Relaxed structures: R-3m PdCoO2(01-12) on P42/mnm SnO2(110)

5 cells of PdCoO2(01-12) on 4 of SnO2(110), with [20-2-1] along [1-10]; the film is strained by +3.3% and −3.5% in the plane and +0.4% along its normal. The learned potential PET-MAD placed the film on the substrate, for up to three pairs of terminations. DFT then relaxed up to 6 Å on each side of the interface, with the rest of the substrate held and the rest of the film rigid, and the same atoms of each slab alone.

The interface (25 Co, 146 O, 25 Pd and 48 Sn atoms), relaxed in r2SCAN+rVV10:
244
Lattice="0 6.7203 0 -12.8193 0 0 0 0 44.8" pbc="T T F"
O -9.616 0 6.904
O -6.411 0 6.904
O -3.206 0 6.904
O -0.001 0 6.904
O -11.217 2.111 8.077
O -8.012 2.111 8.077
O -4.807 2.111 8.077
O -1.602 2.111 8.077
O -11.218 4.6 8.075
O -8.013 4.6 8.075
O -4.808 4.6 8.075
O -1.603 4.6 8.075
Sn -11.217 6.716 8.07
Sn -8.012 6.716 8.07
Sn -4.808 6.716 8.07
Sn -1.603 6.716 8.07
Sn -9.616 3.356 8.34
Sn -6.411 3.356 8.34
Sn -3.206 3.356 8.34
Sn -0.001 3.356 8.34
O -12.818 6.716 9.517
O -9.613 6.716 9.517
O -6.408 6.716 9.517
O -3.203 6.716 9.517
O -9.615 3.359 10.333
O -6.41 3.359 10.333
O -3.205 3.359 10.333
O 0 3.359 10.333
O -11.217 1.313 11.611
O -8.012 1.313 11.611
O -4.807 1.313 11.611
O -1.602 1.313 11.611
O -11.217 5.403 11.612
O -8.012 5.403 11.612
O -4.807 5.403 11.612
O -1.603 5.403 11.612
Sn -9.615 6.718 11.564
Sn -6.41 6.718 11.564
Sn -3.205 6.718 11.564
Sn 0 6.718 11.564
Sn -11.217 3.358 11.653
Sn -8.012 3.358 11.653
Sn -4.808 3.358 11.653
Sn -1.603 3.358 11.653
O -9.614 3.36 12.91
O -6.41 3.36 12.91
O -3.205 3.36 12.91
O 0 3.36 12.91
O -9.614 0 13.658
O -6.41 0 13.658
O -3.205 0 13.658
O 0 0 13.658
Sn -11.217 0 14.964
Sn -8.012 0 14.964
Sn -4.807 0 14.964
Sn -1.602 0 14.964
O -11.217 2.054 14.964
O -8.012 2.054 14.964
O -4.807 2.054 14.964
O -1.602 2.054 14.964
Sn -9.614 3.36 14.964
Sn -6.41 3.36 14.964
Sn -3.205 3.36 14.964
Sn 0 3.36 14.964
O -11.217 4.666 14.964
O -8.012 4.666 14.964
O -4.807 4.666 14.964
O -1.602 4.666 14.964
O -9.614 0 16.27
O -6.41 0 16.27
O -3.205 0 16.27
O 0 0 16.27
O -9.614 3.36 17.018
O -6.41 3.36 17.018
O -3.205 3.36 17.018
O 0 3.36 17.018
Sn -9.614 0 18.324
Sn -6.41 0 18.324
Sn -3.205 0 18.324
Sn 0 0 18.324
O -11.217 1.306 18.324
O -8.012 1.306 18.324
O -4.807 1.306 18.324
O -1.602 1.306 18.324
Sn -11.217 3.36 18.324
Sn -8.012 3.36 18.324
Sn -4.807 3.36 18.324
Sn -1.602 3.36 18.324
O -11.217 5.414 18.324
O -8.012 5.414 18.324
O -4.807 5.414 18.324
O -1.602 5.414 18.324
O -9.614 3.36 19.63
O -6.41 3.36 19.63
O -3.205 3.36 19.63
O 0 3.36 19.63
O -9.614 0 20.378
O -6.41 0 20.378
O -3.205 0 20.378
O 0 0 20.378
O -7.999 2.046 21.631
Sn -0.003 3.376 21.648
O -1.618 4.666 21.641
Sn -11.206 0.002 21.748
Sn -8.036 0 21.677
Sn -4.804 0.009 21.656
Sn -1.597 0.001 21.651
O -11.221 2.056 21.711
O -4.815 2.059 21.671
O -1.597 2.054 21.654
Sn -9.594 3.348 21.699
Sn -6.42 3.359 21.694
Sn -3.203 3.355 21.654
O -11.187 4.667 21.701
O -8.011 4.675 21.676
O -4.816 4.671 21.729
O -6.428 0.008 22.975
O -3.196 0.039 22.957
O -0.044 6.631 22.977
O -9.565 0.102 23.093
O -9.503 3.286 23.747
O -3.181 3.336 23.686
O -0.033 3.393 23.666
O -6.455 3.304 23.755
O -4.824 1.34 24.946
Sn -11.217 3.283 24.918
O -11.206 5.341 24.875
Sn -3.17 0.188 24.991
O -11.427 1.188 24.97
O -1.498 1.295 25.029
Sn -4.763 3.4 24.977
Sn -1.584 3.353 24.999
Sn -0.041 6.514 25.038
Sn -6.363 6.614 24.958
O -8.06 5.443 25.095
O -1.743 5.415 25.087
O -4.658 5.539 25.102
Sn -9.704 0.034 25.252
Sn -7.952 3.342 25.271
O -7.595 1.24 25.83
O -9.758 2.601 26.114
O -12.777 3.429 26.232
O -6.201 3.969 26.224
O -3.155 3.333 26.297
O -2.974 0.416 27.225
O -0.332 5.922 27.26
O -10.625 4.566 27.392
O -5.456 1.813 27.506
O -8.056 3.268 27.541
Co -7.257 1.602 27.907
Co -9.804 2.976 27.929
Co -12.393 4.245 27.876
Co -2.13 5.553 27.861
Pd -9.869 6.291 27.916
Co -4.706 0.231 27.973
Pd -12.379 0.884 28.005
Pd -2.121 2.139 27.954
Pd -4.72 3.49 28.138
Pd -7.294 4.937 28.11
O -9.054 1.3 28.451
O -11.606 2.626 28.486
O -1.355 3.923 28.467
O -3.914 5.264 28.478
O -6.489 6.67 28.494
O -7.035 2.02 29.729
O -12.155 4.723 29.706
O -1.9 6.05 29.663
O -4.453 0.665 29.755
O -9.612 3.38 29.759
Pd -1.131 1.054 30.249
Co -6.248 0.394 30.295
Co -8.819 1.738 30.277
Pd -3.672 2.387 30.317
Co -11.379 3.082 30.281
Pd -6.251 3.734 30.323
Co -1.11 4.416 30.261
Pd -8.828 5.105 30.31
Co -3.67 5.754 30.272
Pd -11.368 6.426 30.309
O -8.028 0.103 30.838
O -10.593 1.439 30.843
O -0.348 2.779 30.83
O -2.891 4.12 30.837
O -5.456 5.462 30.845
O -6.003 0.85 32.103
O -8.567 2.195 32.094
O -11.135 3.54 32.099
O -0.875 4.884 32.085
O -3.435 6.225 32.092
Co -7.785 0.556 32.647
Pd -2.654 1.226 32.647
Co -10.349 1.9 32.647
Pd -5.218 2.57 32.647
Co -0.093 3.244 32.647
Pd -7.782 3.914 32.647
Co -2.657 4.588 32.647
Pd -10.346 5.258 32.647
Co -5.221 5.932 32.647
Pd -0.09 6.602 32.647
O -9.565 0.263 33.193
O -12.129 1.607 33.193
O -1.874 2.951 33.193
O -4.438 4.295 33.193
O -7.001 5.639 33.193
O -7.541 1.016 34.454
O -10.105 2.36 34.454
O -12.669 3.704 34.454
O -2.414 5.048 34.454
O -4.977 6.392 34.454
Pd -1.629 0.053 34.987
Co -9.323 0.727 35.015
Pd -4.193 1.397 34.987
Co -11.887 2.071 35.015
Pd -6.757 2.741 34.987
Co -1.631 3.415 35.015
Pd -9.321 4.085 34.987
Co -4.195 4.759 35.015
Pd -11.885 5.429 34.987
Co -6.759 6.103 35.015
O -11.103 0.436 35.546
O -0.848 1.78 35.546
O -3.411 3.124 35.546
O -5.975 4.468 35.546
O -8.539 5.812 35.546
O -9.094 1.164 36.851
O -11.658 2.508 36.851
O -1.402 3.852 36.851
O -3.966 5.196 36.851
O -6.53 6.54 36.851
Pd -3.166 0.248 37.294
Co -10.909 0.8 37.34
Pd -5.73 1.592 37.294
Co -0.653 2.145 37.34
Pd -8.294 2.936 37.294
Co -3.217 3.489 37.34
Pd -10.858 4.28 37.294
Co -5.781 4.833 37.34
Pd -0.602 5.624 37.294
Co -8.345 6.177 37.34
O -12.651 0.588 37.907
O -2.395 1.932 37.907
O -4.959 3.276 37.907
O -7.523 4.62 37.907
O -10.087 5.964 37.907

The strained slab of R-3m PdCoO2(01-12) alone (25 Co, 50 O and 25 Pd atoms), relaxed in r2SCAN+rVV10:
100
Lattice="0 6.7203 0 -12.8193 0 0 0 0 24" pbc="T T F"
O -2.92 0.545 6.747
O -5.484 1.889 6.748
O -8.047 3.233 6.747
O -10.611 4.577 6.748
O -0.356 5.921 6.748
Co -4.665 0.323 7.307
Co -7.229 1.667 7.307
Co -9.793 3.011 7.307
Co -12.357 4.355 7.307
Co -2.102 5.699 7.307
Pd -12.396 0.885 7.352
Pd -2.141 2.229 7.352
Pd -4.705 3.573 7.352
Pd -7.268 4.917 7.352
Pd -9.832 6.261 7.352
O -9.04 1.308 7.814
O -11.604 2.652 7.814
O -1.349 3.996 7.814
O -3.912 5.34 7.814
O -6.476 6.685 7.814
O -4.466 0.698 9.102
O -7.03 2.042 9.102
O -9.594 3.386 9.102
O -12.157 4.73 9.102
O -1.902 6.074 9.102
Co -6.247 0.402 9.633
Co -8.811 1.746 9.633
Co -11.375 3.091 9.633
Co -1.119 4.435 9.633
Co -3.683 5.779 9.633
Pd -1.118 1.073 9.655
Pd -3.681 2.417 9.655
Pd -6.245 3.761 9.655
Pd -8.809 5.106 9.655
Pd -11.373 6.45 9.655
O -8.027 0.108 10.192
O -10.591 1.452 10.192
O -0.336 2.796 10.192
O -2.899 4.14 10.192
O -5.463 5.484 10.192
O -6.004 0.864 11.453
O -8.568 2.208 11.453
O -11.132 3.552 11.453
O -0.876 4.896 11.453
O -3.44 6.24 11.453
Co -7.785 0.57 12.002
Pd -2.655 1.24 12.002
Co -10.349 1.914 12.002
Pd -5.219 2.584 12.002
Co -0.094 3.258 12.002
Pd -7.782 3.928 12.002
Co -2.658 4.602 12.002
Pd -10.346 5.272 12.002
Co -5.221 5.947 12.002
Pd -0.091 6.617 12.002
O -9.566 0.277 12.549
O -12.13 1.621 12.549
O -1.874 2.965 12.549
O -4.438 4.309 12.549
O -7.002 5.654 12.549
O -7.542 1.03 13.81
O -10.106 2.374 13.81
O -12.669 3.718 13.81
O -2.414 5.062 13.81
O -4.978 6.406 13.81
Pd -1.63 0.067 14.343
Pd -4.194 1.411 14.343
Pd -6.758 2.756 14.343
Pd -9.322 4.1 14.343
Pd -11.885 5.444 14.343
Co -9.323 0.741 14.371
Co -11.887 2.085 14.371
Co -1.632 3.429 14.371
Co -4.195 4.773 14.371
Co -6.759 6.117 14.371
O -11.103 0.45 14.901
O -0.848 1.795 14.901
O -3.412 3.139 14.901
O -5.976 4.483 14.901
O -8.539 5.827 14.901
O -9.094 1.178 16.207
O -11.658 2.522 16.207
O -1.403 3.866 16.207
O -3.966 5.21 16.207
O -6.53 6.554 16.207
Pd -3.167 0.263 16.65
Pd -5.731 1.607 16.65
Pd -8.294 2.951 16.65
Pd -10.858 4.295 16.65
Pd -0.603 5.639 16.65
Co -10.909 0.815 16.695
Co -0.653 2.159 16.695
Co -3.217 3.503 16.695
Co -5.781 4.847 16.695
Co -8.345 6.191 16.695
O -12.651 0.602 17.263
O -2.396 1.946 17.263
O -4.959 3.29 17.263
O -7.523 4.634 17.263
O -10.087 5.978 17.263
